Relaxed structures from a DFT study of an adlayer of atomic P on Si-terminated hexagonal MoSi2(10-11)

They can include metastable forms and reference structures, such as a clean host or a free molecule. Learned potentials proposed many of the starting structures, and made any amorphous part.

A slab (Mo18PSi42), relaxed in rev-vdW-DF2 with the first 27 atoms held:
61
Lattice="10.3614 0 0 -1.1248 10.3002 0 0 0 22.5" pbc="T T F"
Si 4.466 0.665 6
Si 9.451 2.389 6.018
Si 7.545 4.098 6
Si 2.169 5.822 6.018
Si 0.262 7.532 6
Si 5.248 9.255 6.018
Si 1.502 1.751 6.596
Si 4.58 5.184 6.596
Si 7.659 8.617 6.596
Si 7.383 1.099 7.139
Mo 5.476 2.832 7.148
Si 0.1 4.532 7.139
Mo 8.555 6.265 7.148
Si 3.179 7.965 7.139
Mo 1.273 9.699 7.148
Mo 9.818 0.487 7.717
Mo 2.536 3.92 7.717
Mo 5.614 7.354 7.717
Si 3.408 1.566 8.296
Mo 8.417 3.292 8.287
Si 6.487 4.999 8.296
Mo 1.134 6.726 8.287
Si -0.796 8.433 8.296
Mo 4.213 10.159 8.287
Si 0.491 2.657 8.839
Si 3.57 6.09 8.839
Si 6.649 9.524 8.839
Si 1.389 0.37 9.386
Si 6.369 2.096 9.43
Si 4.489 3.792 9.355
Si 9.43 5.537 9.425
Si 7.549 7.235 9.368
Si 2.152 8.985 9.43
Si 8.765 1.473 10.07
Si 1.46 4.902 10.058
Si 4.552 8.349 10.08
Mo 2.345 2.569 10.489
Mo 5.407 5.991 10.506
Mo 8.508 9.416 10.475
Si 4.281 0.829 10.607
Si 7.357 4.27 10.598
Si 0.073 7.69 10.616
Mo 2.509 7.044 11.098
Mo 6.713 0.182 11.168
Mo 9.797 3.598 11.179
Mo 5.277 3.035 11.616
Mo 8.337 6.493 11.609
Mo 1.067 9.924 11.64
Si 3.417 4.659 11.702
Si 0.275 1.224 11.814
Si 6.514 8.169 11.774
Si 7.678 2.393 12.237
Si 0.302 5.781 12.238
Si 3.468 9.254 12.266
Si 3.245 1.753 12.846
Si 1.411 3.362 12.847
Si 6.323 5.17 12.842
Si 9.37 8.607 12.839
Si 8.76 0 12.85
Si 4.554 6.957 12.863
P 2.272 5.729 13.465

A slab (Mo18PSi42), relaxed in rev-vdW-DF2 with the first 27 atoms held:
61
Lattice="10.3614 0 0 -1.1248 10.3002 0 0 0 22.5" pbc="T T F"
Si 4.466 0.665 6
Si 9.451 2.389 6.018
Si 7.545 4.098 6
Si 2.169 5.822 6.018
Si 0.262 7.532 6
Si 5.248 9.255 6.018
Si 1.502 1.751 6.596
Si 4.58 5.184 6.596
Si 7.659 8.617 6.596
Si 7.383 1.099 7.139
Mo 5.476 2.832 7.148
Si 0.1 4.532 7.139
Mo 8.555 6.265 7.148
Si 3.179 7.965 7.139
Mo 1.273 9.699 7.148
Mo 9.818 0.487 7.717
Mo 2.536 3.92 7.717
Mo 5.614 7.354 7.717
Si 3.408 1.566 8.296
Mo 8.417 3.292 8.287
Si 6.487 4.999 8.296
Mo 1.134 6.726 8.287
Si -0.796 8.433 8.296
Mo 4.213 10.159 8.287
Si 0.491 2.657 8.839
Si 3.57 6.09 8.839
Si 6.649 9.524 8.839
Si 1.393 0.372 9.367
Si 6.359 2.107 9.435
Si 4.45 3.799 9.355
Si 9.44 5.542 9.424
Si 7.548 7.239 9.373
Si 2.163 8.963 9.427
Si 8.77 1.48 10.063
Si 1.49 4.918 10.081
Si 4.573 8.33 10.084
Mo 2.348 2.556 10.473
Mo 5.433 5.955 10.515
Mo 8.494 9.43 10.479
Si 4.272 0.837 10.579
Si 7.346 4.236 10.608
Si 0.077 7.71 10.585
Mo 9.795 3.643 11.141
Mo 6.703 0.191 11.167
Mo 2.514 7.065 11.189
Mo 5.213 3.03 11.632
Mo 8.35 6.502 11.6
Mo 1.052 9.921 11.603
Si 0.31 1.287 11.849
Si 6.468 8.155 11.846
Si 3.364 4.704 11.852
Si 0.383 5.842 12.229
Si 3.47 9.303 12.227
Si 7.716 2.399 12.34
Si 8.777 0.028 12.844
Si 3.144 1.727 12.84
Si 1.464 3.454 12.824
Si 4.548 6.876 12.83
Si 9.389 8.611 12.818
Si 6.424 5.372 12.933
P 6.305 3.286 13.87

A slab (Mo18P4Si42), relaxed in rev-vdW-DF2 with the first 27 atoms held:
64
Lattice="10.3614 0 0 -1.1248 10.3002 0 0 0 22.5" pbc="T T F"
Si 4.466 0.665 6
Si 9.451 2.389 6.018
Si 7.545 4.098 6
Si 2.169 5.822 6.018
Si 0.262 7.532 6
Si 5.248 9.255 6.018
Si 1.502 1.751 6.596
Si 4.58 5.184 6.596
Si 7.659 8.617 6.596
Si 7.383 1.099 7.139
Mo 5.476 2.832 7.148
Si 0.1 4.532 7.139
Mo 8.555 6.265 7.148
Si 3.179 7.965 7.139
Mo 1.273 9.699 7.148
Mo 9.818 0.487 7.717
Mo 2.536 3.92 7.717
Mo 5.614 7.354 7.717
Si 3.408 1.566 8.296
Mo 8.417 3.292 8.287
Si 6.487 4.999 8.296
Mo 1.134 6.726 8.287
Si -0.796 8.433 8.296
Mo 4.213 10.159 8.287
Si 0.491 2.657 8.839
Si 3.57 6.09 8.839
Si 6.649 9.524 8.839
Si 1.37 0.366 9.343
Si 4.469 3.773 9.33
Si 7.573 7.218 9.34
Si 6.364 2.101 9.426
Si 9.438 5.524 9.41
Si 2.132 8.977 9.43
Si 8.76 1.465 10.042
Si 1.478 4.896 10.042
Si 4.545 8.318 10.036
Mo 2.371 2.536 10.521
Mo 8.488 9.406 10.49
Si 4.267 0.796 10.608
Si 7.369 4.234 10.61
Mo 5.43 5.955 10.559
Si 0.094 7.693 10.595
Mo 6.709 0.174 11.123
Mo 9.835 3.607 11.126
Mo 2.552 7.055 11.144
Mo 5.263 3.021 11.624
Mo 8.372 6.477 11.582
Mo 0.98 9.918 11.617
Si 3.391 4.646 11.68
Si 6.524 8.103 11.651
Si 0.248 1.245 11.813
Si 0.328 5.798 12.22
Si 3.398 9.287 12.339
Si 7.753 2.4 12.35
Si 9.338 8.571 12.832
Si 8.785 0.041 12.879
Si 3.312 1.947 12.941
Si 1.333 3.347 12.864
Si 4.537 6.857 12.88
Si 6.501 5.349 12.964
P 2.269 5.662 13.498
P 5.53 9.141 13.469
P 6.323 3.273 13.894
P 2.031 10.219 13.911

A slab (Mo18P4Si42), relaxed in rev-vdW-DF2 with the first 27 atoms held:
64
Lattice="10.3614 0 0 -1.1248 10.3002 0 0 0 22.5" pbc="T T F"
Si 4.466 0.665 6
Si 9.451 2.389 6.018
Si 7.545 4.098 6
Si 2.169 5.822 6.018
Si 0.262 7.532 6
Si 5.248 9.255 6.018
Si 1.502 1.751 6.596
Si 4.58 5.184 6.596
Si 7.659 8.617 6.596
Si 7.383 1.099 7.139
Mo 5.476 2.832 7.148
Si 0.1 4.532 7.139
Mo 8.555 6.265 7.148
Si 3.179 7.965 7.139
Mo 1.273 9.699 7.148
Mo 9.818 0.487 7.717
Mo 2.536 3.92 7.717
Mo 5.614 7.354 7.717
Si 3.408 1.566 8.296
Mo 8.417 3.292 8.287
Si 6.487 4.999 8.296
Mo 1.134 6.726 8.287
Si -0.796 8.433 8.296
Mo 4.213 10.159 8.287
Si 0.491 2.657 8.839
Si 3.57 6.09 8.839
Si 6.649 9.524 8.839
Si 1.389 0.346 9.321
Si 7.572 7.218 9.347
Si 6.346 2.1 9.416
Si 4.49 3.787 9.357
Si 9.434 5.53 9.417
Si 2.139 8.967 9.431
Si 8.731 1.465 10.029
Si 1.464 4.891 10.036
Si 4.535 8.332 10.034
Mo 5.431 5.995 10.509
Mo 8.506 9.418 10.493
Si 4.271 0.808 10.628
Mo 2.343 2.532 10.556
Si 7.375 4.26 10.608
Si 0.09 7.684 10.605
Mo 6.726 0.163 11.128
Mo 9.822 3.586 11.125
Mo 2.551 7.035 11.149
Si 0.311 1.216 11.647
Mo 5.291 3.065 11.617
Mo 8.368 6.473 11.611
Si 6.51 8.075 11.648
Mo 1.004 9.874 11.61
Si 3.409 4.665 11.654
Si 7.596 2.35 12.235
Si 0.312 5.783 12.234
Si 3.403 9.267 12.34
Si 7.633 10.225 12.845
Si 1.445 3.405 12.867
Si 6.349 5.169 12.871
Si 4.576 6.857 12.862
Si 9.395 8.572 12.865
Si 3.419 1.942 12.999
P 9.555 2.216 13.506
P 2.241 5.659 13.512
P 5.522 9.107 13.493
P 2.041 10.198 13.917

A slab (Mo18P4Si42), relaxed in rev-vdW-DF2 with the first 27 atoms held:
64
Lattice="10.3614 0 0 -1.1248 10.3002 0 0 0 22.5" pbc="T T F"
Si 4.466 0.665 6
Si 9.451 2.389 6.018
Si 7.545 4.098 6
Si 2.169 5.822 6.018
Si 0.262 7.532 6
Si 5.248 9.255 6.018
Si 1.502 1.751 6.596
Si 4.58 5.184 6.596
Si 7.659 8.617 6.596
Si 7.383 1.099 7.139
Mo 5.476 2.832 7.148
Si 0.1 4.532 7.139
Mo 8.555 6.265 7.148
Si 3.179 7.965 7.139
Mo 1.273 9.699 7.148
Mo 9.818 0.487 7.717
Mo 2.536 3.92 7.717
Mo 5.614 7.354 7.717
Si 3.408 1.566 8.296
Mo 8.417 3.292 8.287
Si 6.487 4.999 8.296
Mo 1.134 6.726 8.287
Si -0.796 8.433 8.296
Mo 4.213 10.159 8.287
Si 0.491 2.657 8.839
Si 3.57 6.09 8.839
Si 6.649 9.524 8.839
Si 1.382 0.364 9.415
Si 6.384 2.082 9.437
Si 4.494 3.779 9.356
Si 9.437 5.565 9.407
Si 7.535 7.227 9.384
Si 2.164 8.945 9.419
Si 1.488 4.894 10.006
Si 8.735 1.472 10.055
Si 4.571 8.324 10.079
Si 4.265 0.778 10.518
Mo 2.397 2.559 10.501
Mo 5.43 5.952 10.543
Mo 8.493 9.386 10.484
Si 7.351 4.207 10.56
Si 0.085 7.711 10.614
Mo 9.835 3.634 11.045
Mo 2.527 7.026 11.125
Mo 6.691 0.149 11.164
Mo 5.319 2.974 11.657
Si 3.418 4.611 11.699
Mo 8.399 6.471 11.678
Mo 1.024 9.966 11.723
Si 6.539 8.176 11.802
Si 0.097 1.279 11.889
Si 0.358 5.798 12.198
Si 3.417 9.296 12.277
Si 1.317 3.335 12.712
Si 3.457 1.659 12.779
Si 8.033 3.34 12.787
Si 9.299 8.594 12.836
Si 8.706 0.045 12.895
Si 5.921 5.043 12.924
Si 4.51 7.081 12.892
P 6.716 1.564 13.288
P 2.271 5.651 13.497
P 1.56 1.352 13.967
P 7.846 5.32 13.952

A slab (Mo18P4Si42), relaxed in rev-vdW-DF2 with the first 27 atoms held:
64
Lattice="10.3614 0 0 -1.1248 10.3002 0 0 0 22.5" pbc="T T F"
Si 4.466 0.665 6
Si 9.451 2.389 6.018
Si 7.545 4.098 6
Si 2.169 5.822 6.018
Si 0.262 7.532 6
Si 5.248 9.255 6.018
Si 1.502 1.751 6.596
Si 4.58 5.184 6.596
Si 7.659 8.617 6.596
Si 7.383 1.099 7.139
Mo 5.476 2.832 7.148
Si 0.1 4.532 7.139
Mo 8.555 6.265 7.148
Si 3.179 7.965 7.139
Mo 1.273 9.699 7.148
Mo 9.818 0.487 7.717
Mo 2.536 3.92 7.717
Mo 5.614 7.354 7.717
Si 3.408 1.566 8.296
Mo 8.417 3.292 8.287
Si 6.487 4.999 8.296
Mo 1.134 6.726 8.287
Si -0.796 8.433 8.296
Mo 4.213 10.159 8.287
Si 0.491 2.657 8.839
Si 3.57 6.09 8.839
Si 6.649 9.524 8.839
Si 1.371 0.366 9.329
Si 7.556 7.215 9.313
Si 6.35 2.107 9.428
Si 4.454 3.798 9.352
Si 9.448 5.526 9.415
Si 2.136 8.97 9.421
Si 4.555 8.324 10.049
Si 8.77 1.463 10.059
Si 1.501 4.894 10.051
Mo 2.364 2.522 10.511
Mo 5.455 5.966 10.525
Mo 8.495 9.372 10.529
Si 4.274 0.798 10.598
Si 7.36 4.224 10.592
Si 0.093 7.666 10.593
Mo 6.72 0.184 11.129
Mo 9.815 3.626 11.118
Mo 2.563 7.062 11.157
Mo 5.223 3.054 11.622
Mo 8.34 6.448 11.577
Mo 0.987 9.928 11.577
Si 6.501 8.087 11.684
Si 0.313 1.327 11.851
Si 3.295 4.655 11.854
Si 0.456 5.881 12.346
Si 3.398 9.291 12.333
Si 7.741 2.44 12.351
Si 8.735 0.067 12.877
Si 3.258 1.936 12.941
Si 1.397 3.47 12.863
Si 6.407 5.37 12.929
Si 4.433 6.774 12.862
Si -0.883 8.762 12.891
P 5.538 9.154 13.474
P 6.304 3.31 13.886
P 9.364 6.73 13.883
P 2.019 10.198 13.901

A slab (Mo18P6Si42), relaxed in rev-vdW-DF2 with the first 27 atoms held:
66
Lattice="10.3614 0 0 -1.1248 10.3002 0 0 0 22.5" pbc="T T F"
Si 4.466 0.665 6
Si 9.451 2.389 6.018
Si 7.545 4.098 6
Si 2.169 5.822 6.018
Si 0.262 7.532 6
Si 5.248 9.255 6.018
Si 1.502 1.751 6.596
Si 4.58 5.184 6.596
Si 7.659 8.617 6.596
Si 7.383 1.099 7.139
Mo 5.476 2.832 7.148
Si 0.1 4.532 7.139
Mo 8.555 6.265 7.148
Si 3.179 7.965 7.139
Mo 1.273 9.699 7.148
Mo 9.818 0.487 7.717
Mo 2.536 3.92 7.717
Mo 5.614 7.354 7.717
Si 3.408 1.566 8.296
Mo 8.417 3.292 8.287
Si 6.487 4.999 8.296
Mo 1.134 6.726 8.287
Si -0.796 8.433 8.296
Mo 4.213 10.159 8.287
Si 0.491 2.657 8.839
Si 3.57 6.09 8.839
Si 6.649 9.524 8.839
Si 1.394 0.351 9.308
Si 4.473 3.785 9.308
Si 7.552 7.218 9.308
Si 6.338 2.089 9.415
Si 9.417 5.523 9.415
Si 2.135 8.956 9.415
Si 8.74 1.461 10.041
Si 1.458 4.894 10.04
Si 4.537 8.328 10.04
Mo 2.346 2.526 10.54
Mo 5.425 5.96 10.54
Mo 8.504 9.393 10.54
Si 4.29 0.795 10.607
Si 7.369 4.228 10.607
Si 0.087 7.662 10.607
Mo 6.755 0.176 11.167
Mo 9.834 3.609 11.167
Mo 2.551 7.043 11.167
Si 0.332 1.226 11.634
Mo 5.232 3.015 11.566
Si 3.411 4.66 11.634
Mo 8.311 6.448 11.566
Si 6.49 8.093 11.634
Mo 1.028 9.882 11.566
Si 7.599 2.425 12.354
Si 0.316 5.859 12.353
Si 3.395 9.292 12.354
Si 3.403 1.894 12.939
Si 1.456 3.383 12.885
Si 6.482 5.327 12.939
Si 4.535 6.816 12.885
Si -0.801 8.761 12.939
Si 7.613 10.249 12.885
P 9.735 2.217 13.506
P 2.452 5.65 13.506
P 5.531 9.084 13.506
P 6.227 3.338 13.934
P 9.306 6.771 13.934
P 2.023 10.204 13.933

A slab (Mo18P6Si42), relaxed in rev-vdW-DF2 with the first 27 atoms held:
66
Lattice="10.3614 0 0 -1.1248 10.3002 0 0 0 22.5" pbc="T T F"
Si 4.466 0.665 6
Si 9.451 2.389 6.018
Si 7.545 4.098 6
Si 2.169 5.822 6.018
Si 0.262 7.532 6
Si 5.248 9.255 6.018
Si 1.502 1.751 6.596
Si 4.58 5.184 6.596
Si 7.659 8.617 6.596
Si 7.383 1.099 7.139
Mo 5.476 2.832 7.148
Si 0.1 4.532 7.139
Mo 8.555 6.265 7.148
Si 3.179 7.965 7.139
Mo 1.273 9.699 7.148
Mo 9.818 0.487 7.717
Mo 2.536 3.92 7.717
Mo 5.614 7.354 7.717
Si 3.408 1.566 8.296
Mo 8.417 3.292 8.287
Si 6.487 4.999 8.296
Mo 1.134 6.726 8.287
Si -0.796 8.433 8.296
Mo 4.213 10.159 8.287
Si 0.491 2.657 8.839
Si 3.57 6.09 8.839
Si 6.649 9.524 8.839
Si 1.405 0.356 9.331
Si 7.571 7.206 9.325
Si 6.343 2.107 9.418
Si 4.455 3.787 9.387
Si 9.448 5.503 9.417
Si 2.167 8.965 9.429
Si 8.731 1.487 10.046
Si 1.474 4.894 10.066
Si 4.522 8.349 10.069
Mo 2.325 2.536 10.532
Mo 5.448 5.974 10.517
Si 0.039 7.679 10.546
Mo 8.512 9.424 10.495
Si 4.258 0.769 10.589
Si 7.316 4.239 10.636
Mo 6.75 0.167 11.107
Mo 2.501 7.062 11.158
Mo 9.762 3.635 11.284
Si 6.489 8.063 11.583
Mo 1.041 9.857 11.627
Si 0.314 1.222 11.654
Mo 5.285 3.042 11.681
Mo 8.432 6.523 11.658
Si 3.34 4.688 11.797
Si 7.583 2.31 12.264
Si 0.555 5.942 12.305
Si 4.397 6.917 12.821
Si -0.936 8.614 12.837
Si 1.511 3.579 12.879
Si 3.699 10.164 12.859
Si 7.638 10.162 12.851
Si 2.72 1.572 12.983
Si 5.851 5.058 12.994
P 2.278 8.46 13.304
P 9.324 4.953 13.528
P 5.667 9.008 13.518
P 9.438 2.021 13.571
P 4.686 1.823 13.973
P 7.541 6.126 14.043

A slab (Mo18P6Si42), relaxed in rev-vdW-DF2 with the first 27 atoms held:
66
Lattice="10.3614 0 0 -1.1248 10.3002 0 0 0 22.5" pbc="T T F"
Si 4.466 0.665 6
Si 9.451 2.389 6.018
Si 7.545 4.098 6
Si 2.169 5.822 6.018
Si 0.262 7.532 6
Si 5.248 9.255 6.018
Si 1.502 1.751 6.596
Si 4.58 5.184 6.596
Si 7.659 8.617 6.596
Si 7.383 1.099 7.139
Mo 5.476 2.832 7.148
Si 0.1 4.532 7.139
Mo 8.555 6.265 7.148
Si 3.179 7.965 7.139
Mo 1.273 9.699 7.148
Mo 9.818 0.487 7.717
Mo 2.536 3.92 7.717
Mo 5.614 7.354 7.717
Si 3.408 1.566 8.296
Mo 8.417 3.292 8.287
Si 6.487 4.999 8.296
Mo 1.134 6.726 8.287
Si -0.796 8.433 8.296
Mo 4.213 10.159 8.287
Si 0.491 2.657 8.839
Si 3.57 6.09 8.839
Si 6.649 9.524 8.839
Si 1.412 0.356 9.318
Si 7.565 7.196 9.341
Si 6.349 2.113 9.413
Si 4.48 3.779 9.363
Si 9.444 5.51 9.402
Si 2.152 8.958 9.442
Si 8.727 1.456 10.003
Si 1.474 4.887 10.034
Si 4.489 8.343 10.069
Mo 2.365 2.532 10.523
Mo 5.45 5.984 10.538
Mo 8.5 9.392 10.525
Si 4.263 0.764 10.594
Si 7.352 4.247 10.624
Si 0.056 7.664 10.58
Mo 6.752 0.184 11.099
Mo 9.821 3.576 11.114
Mo 2.507 7.029 11.221
Si 6.482 8.111 11.547
Si 0.294 1.2 11.608
Mo 1.028 9.878 11.624
Mo 5.311 3.037 11.667
Si 3.391 4.624 11.676
Mo 8.415 6.487 11.716
Si 7.609 2.339 12.226
Si 0.329 5.781 12.237
Si 1.354 3.45 12.828
Si 4.523 6.974 12.844
Si -0.892 8.612 12.881
Si 3.781 10.24 12.894
Si 7.683 10.201 12.877
Si 2.716 1.577 13.009
Si 5.998 5.046 12.976
P 2.332 8.576 13.281
P 9.471 2.221 13.516
P 5.717 9.059 13.523
P 2.173 5.534 13.565
P 7.844 5.772 13.94
P 4.681 1.895 13.989

A slab (Mo18P6Si42), relaxed in rev-vdW-DF2 with the first 27 atoms held:
66
Lattice="10.3614 0 0 -1.1248 10.3002 0 0 0 22.5" pbc="T T F"
Si 4.466 0.665 6
Si 9.451 2.389 6.018
Si 7.545 4.098 6
Si 2.169 5.822 6.018
Si 0.262 7.532 6
Si 5.248 9.255 6.018
Si 1.502 1.751 6.596
Si 4.58 5.184 6.596
Si 7.659 8.617 6.596
Si 7.383 1.099 7.139
Mo 5.476 2.832 7.148
Si 0.1 4.532 7.139
Mo 8.555 6.265 7.148
Si 3.179 7.965 7.139
Mo 1.273 9.699 7.148
Mo 9.818 0.487 7.717
Mo 2.536 3.92 7.717
Mo 5.614 7.354 7.717
Si 3.408 1.566 8.296
Mo 8.417 3.292 8.287
Si 6.487 4.999 8.296
Mo 1.134 6.726 8.287
Si -0.796 8.433 8.296
Mo 4.213 10.159 8.287
Si 0.491 2.657 8.839
Si 3.57 6.09 8.839
Si 6.649 9.524 8.839
Si 1.389 0.378 9.35
Si 4.473 3.794 9.338
Si 6.348 2.077 9.408
Si 9.435 5.552 9.401
Si 7.527 7.234 9.396
Si 2.175 8.967 9.45
Si 8.763 1.474 10.046
Si 1.475 4.912 10.063
Si 4.543 8.351 10.129
Mo 2.353 2.562 10.502
Si 7.302 4.196 10.498
Mo 5.432 5.944 10.541
Mo 8.526 9.418 10.517
Si 4.255 0.78 10.562
Si 0.041 7.706 10.586
Mo 9.752 3.67 11.105
Mo 6.76 0.205 11.152
Mo 2.488 7.057 11.257
Mo 5.267 3.01 11.603
Mo 8.357 6.422 11.645
Mo 1.065 10.005 11.643
Si 0.172 1.238 11.825
Si 3.381 4.648 11.754
Si 6.455 8.139 11.839
Si 0.317 5.834 12.207
Si 7.666 2.464 12.282
Si 4.622 7.025 12.807
Si 4.896 0.095 12.868
Si 8.719 0.076 12.892
Si 1.133 3.431 12.883
Si 6.251 4.969 12.905
Si 2.738 1.741 12.954
Si 9.025 8.432 12.983
P 2.392 8.57 13.231
P 8.639 4.275 13.404
P 2.089 5.492 13.593
P 4.662 2.054 13.988
P 0.453 9.354 14.08
P 5.231 5.945 14.631

A slab (Mo18P8Si42), relaxed in rev-vdW-DF2 with the first 27 atoms held:
68
Lattice="10.3614 0 0 -1.1248 10.3002 0 0 0 22.5" pbc="T T F"
Si 4.466 0.665 6
Si 9.451 2.389 6.018
Si 7.545 4.098 6
Si 2.169 5.822 6.018
Si 0.262 7.532 6
Si 5.248 9.255 6.018
Si 1.502 1.751 6.596
Si 4.58 5.184 6.596
Si 7.659 8.617 6.596
Si 7.383 1.099 7.139
Mo 5.476 2.832 7.148
Si 0.1 4.532 7.139
Mo 8.555 6.265 7.148
Si 3.179 7.965 7.139
Mo 1.273 9.699 7.148
Mo 9.818 0.487 7.717
Mo 2.536 3.92 7.717
Mo 5.614 7.354 7.717
Si 3.408 1.566 8.296
Mo 8.417 3.292 8.287
Si 6.487 4.999 8.296
Mo 1.134 6.726 8.287
Si -0.796 8.433 8.296
Mo 4.213 10.159 8.287
Si 0.491 2.657 8.839
Si 3.57 6.09 8.839
Si 6.649 9.524 8.839
Si 1.412 0.358 9.322
Si 6.356 2.1 9.397
Si 4.48 3.785 9.357
Si 9.435 5.539 9.405
Si 7.529 7.223 9.385
Si 2.175 8.958 9.44
Si 8.747 1.459 9.99
Si 1.47 4.888 10.031
Si 4.526 8.326 10.065
Si 4.269 0.768 10.55
Mo 2.364 2.54 10.522
Mo 8.523 9.419 10.538
Si 7.349 4.239 10.573
Mo 5.455 5.931 10.564
Si 0.042 7.692 10.578
Mo 6.775 0.193 11.103
Mo 9.804 3.604 11.092
Mo 2.47 7.038 11.232
Si 0.256 1.201 11.63
Mo 5.296 2.983 11.643
Mo 1.096 9.97 11.639
Si 3.408 4.642 11.697
Mo 8.38 6.521 11.719
Si 6.37 8.127 11.759
Si 7.626 2.355 12.174
Si 0.302 5.798 12.217
Si 4.535 7.16 12.741
Si 4.96 0.112 12.847
Si 1.294 3.455 12.822
Si 9.257 8.601 12.934
Si 7.514 10.288 12.876
Si 2.761 1.662 13.01
Si 6.079 4.848 13.046
P 2.436 8.578 13.217
P 9.491 2.253 13.503
P 2.11 5.501 13.58
P 8.189 5.173 13.873
P 4.676 2.004 14.049
P 0.571 9.427 14.171
P 7.35 7.155 14.26
P 5.254 6.239 14.656

A slab (Mo18P8Si42), relaxed in rev-vdW-DF2 with the first 27 atoms held:
68
Lattice="10.3614 0 0 -1.1248 10.3002 0 0 0 22.5" pbc="T T F"
Si 4.466 0.665 6
Si 9.451 2.389 6.018
Si 7.545 4.098 6
Si 2.169 5.822 6.018
Si 0.262 7.532 6
Si 5.248 9.255 6.018
Si 1.502 1.751 6.596
Si 4.58 5.184 6.596
Si 7.659 8.617 6.596
Si 7.383 1.099 7.139
Mo 5.476 2.832 7.148
Si 0.1 4.532 7.139
Mo 8.555 6.265 7.148
Si 3.179 7.965 7.139
Mo 1.273 9.699 7.148
Mo 9.818 0.487 7.717
Mo 2.536 3.92 7.717
Mo 5.614 7.354 7.717
Si 3.408 1.566 8.296
Mo 8.417 3.292 8.287
Si 6.487 4.999 8.296
Mo 1.134 6.726 8.287
Si -0.796 8.433 8.296
Mo 4.213 10.159 8.287
Si 0.491 2.657 8.839
Si 3.57 6.09 8.839
Si 6.649 9.524 8.839
Si 1.391 0.372 9.334
Si 4.468 3.794 9.342
Si 7.563 7.21 9.342
Si 6.339 2.078 9.405
Si 9.457 5.536 9.392
Si 2.156 8.967 9.444
Si 8.741 1.457 10.036
Si 1.482 4.916 10.057
Si 4.502 8.356 10.124
Si 4.25 0.79 10.55
Mo 2.349 2.565 10.493
Si 7.305 4.193 10.492
Mo 5.421 5.967 10.565
Si 0.039 7.706 10.591
Mo 8.495 9.378 10.582
Mo 9.769 3.649 11.099
Mo 6.722 0.183 11.175
Mo 2.497 7.065 11.294
Mo 5.283 3.015 11.589
Mo 8.399 6.35 11.619
Si 6.544 8.03 11.577
Mo 1.069 10.028 11.622
Si 3.364 4.607 11.74
Si 0.237 1.264 11.763
Si 0.356 5.832 12.193
Si 7.661 2.51 12.324
Si 8.723 0.301 12.826
Si 4.743 0.093 12.861
Si 1.119 3.426 12.899
Si 6.323 4.902 12.947
Si 4.609 6.868 12.872
Si 2.729 1.76 12.95
Si 8.916 8.261 13.108
P 2.275 8.551 13.249
P 8.706 4.3 13.411
P 5.563 8.966 13.445
P 2.108 5.458 13.605
P 4.669 2.037 13.99
P 0.379 9.318 14.044
P 7.422 9.229 14.645
P 5.346 5.863 14.689

A slab (Mo18P8Si42), relaxed in rev-vdW-DF2 with the first 27 atoms held:
68
Lattice="10.3614 0 0 -1.1248 10.3002 0 0 0 22.5" pbc="T T F"
Si 4.466 0.665 6
Si 9.451 2.389 6.018
Si 7.545 4.098 6
Si 2.169 5.822 6.018
Si 0.262 7.532 6
Si 5.248 9.255 6.018
Si 1.502 1.751 6.596
Si 4.58 5.184 6.596
Si 7.659 8.617 6.596
Si 7.383 1.099 7.139
Mo 5.476 2.832 7.148
Si 0.1 4.532 7.139
Mo 8.555 6.265 7.148
Si 3.179 7.965 7.139
Mo 1.273 9.699 7.148
Mo 9.818 0.487 7.717
Mo 2.536 3.92 7.717
Mo 5.614 7.354 7.717
Si 3.408 1.566 8.296
Mo 8.417 3.292 8.287
Si 6.487 4.999 8.296
Mo 1.134 6.726 8.287
Si -0.796 8.433 8.296
Mo 4.213 10.159 8.287
Si 0.491 2.657 8.839
Si 3.57 6.09 8.839
Si 6.649 9.524 8.839
Si 4.469 3.787 9.348
Si 1.4 0.343 9.353
Si 6.351 2.117 9.396
Si 9.409 5.539 9.412
Si 7.531 7.243 9.376
Si 2.192 8.941 9.431
Si 8.752 1.492 10.034
Si 1.455 4.878 10.041
Si 4.545 8.332 10.098
Mo 5.442 5.965 10.501
Si 0.083 7.67 10.509
Mo 8.538 9.436 10.531
Si 4.257 0.757 10.558
Mo 2.308 2.495 10.614
Si 7.305 4.247 10.607
Mo 6.749 0.206 11.071
Mo 9.745 3.666 11.15
Mo 2.53 6.978 11.195
Mo 5.256 3.006 11.635
Mo 8.379 6.545 11.646
Mo 1.133 9.795 11.588
Si 0.27 1.201 11.741
Si 3.403 4.638 11.699
Si 6.409 8.122 11.847
Si 0.322 5.871 12.198
Si 7.555 2.308 12.264
Si 7.429 10.241 12.746
Si -0.826 8.55 12.816
Si 3.819 10.278 12.799
Si 1.234 3.542 12.891
Si 4.595 7.04 12.869
Si 5.86 5.016 12.962
Si 2.725 1.458 13.064
P 2.506 8.514 13.286
P 8.818 3.663 13.496
P 2.143 5.616 13.535
P 4.683 1.91 13.982
P 7.807 5.577 13.988
P 0.565 1.089 14.109
P 8.489 9.645 14.643
P 0.071 3.083 14.906
